Relaxed structures: Fm-3m PbTe(111) on R-3m TlSbTe2(0001)

2 cells of PbTe(111) on 2 of TlSbTe2(0001), with [10-1] along [11-20]; the film is strained by −3.3% and −3.3% in the plane and +4.2% along its normal. The learned potential PET-MAD placed the film on the substrate, for up to three pairs of terminations. DFT then relaxed up to 6 Å on each side of the interface, with the rest of the substrate held and the rest of the film rigid, and the same atoms of each slab alone.

The interface (12 Pb, 6 Sb, 24 Te and 6 Tl atoms), relaxed in r2SCAN+rVV10:
48
Lattice="-2.2243 3.8526 0 -6.6729 -3.8526 0 0 0 60.48" pbc="T T F"
Tl -4.423 0.004 7.105
Te -6.685 -1.289 9.006
Te -4.432 2.573 9.056
Sb -4.474 -2.582 10.615
Sb -2.278 1.248 10.944
Te -4.449 0 12.53
Te 0 0 12.53
Tl -6.673 -1.284 14.691
Tl -2.224 -1.284 14.691
Te -4.449 -2.568 16.853
Te -2.224 1.284 16.853
Sb -4.449 0 18.569
Sb 0 0 18.569
Te -6.673 -1.284 20.285
Te -2.224 -1.284 20.285
Tl -4.449 -2.568 22.446
Tl -2.224 1.284 22.446
Te -0.012 -0.007 24.623
Te -4.418 0.017 24.655
Sb -4.421 2.583 26.33
Sb -6.683 -1.29 26.405
Te -4.498 -2.598 28.077
Te -2.173 1.314 28.107
Tl -4.424 0.013 30.202
Pb -2.235 3.845 30.352
Te -6.682 -1.29 32.154
Te -4.423 2.582 32.221
Pb -2.217 1.287 34.082
Pb -6.666 1.287 34.172
Te -4.446 0 36.045
Te -8.885 0.006 36.086
Pb -6.669 -1.283 37.998
Pb -4.445 2.569 37.998
Te -6.669 1.285 39.956
Te -2.221 1.285 39.956
Pb -8.893 0.001 41.913
Pb -4.445 0.001 41.913
Te -6.669 -1.283 43.871
Te -4.445 2.569 43.871
Pb -6.669 1.285 45.828
Pb -2.221 1.285 45.828
Te -8.893 0.001 47.786
Te -4.445 0.001 47.786
Pb -6.637 -1.262 49.577
Pb -2.165 -1.246 49.929
Te -2.186 1.31 51.728
Te -6.697 1.268 51.779
Pb -4.361 0.051 53.286

The strained slab of Fm-3m PbTe(111) alone (12 Pb and 12 Te atoms), relaxed in r2SCAN+rVV10:
24
Lattice="-2.2243 3.8526 0 -6.6729 -3.8526 0 0 0 35.84" pbc="T T F"
Pb -2.285 3.816 6.687
Te -6.557 -1.219 8.101
Te -2.28 -1.317 8.171
Pb -2.24 1.275 9.933
Pb -6.669 1.285 10.312
Te -4.391 0.032 12.049
Te -8.893 0.002 12.095
Pb -6.651 -1.273 14.011
Pb -4.427 2.58 14.011
Te -6.651 1.296 15.969
Te -2.202 1.296 15.969
Pb -8.875 0.011 17.927
Pb -4.427 0.012 17.927
Te -6.651 -1.273 19.884
Te -4.427 2.58 19.884
Pb -6.651 1.296 21.841
Pb -2.202 1.296 21.841
Te -8.875 0.011 23.799
Te -4.427 0.012 23.799
Pb -6.618 -1.251 25.59
Pb -2.147 -1.236 25.942
Te -2.168 1.321 27.741
Te -6.679 1.278 27.792
Pb -4.343 0.061 29.3
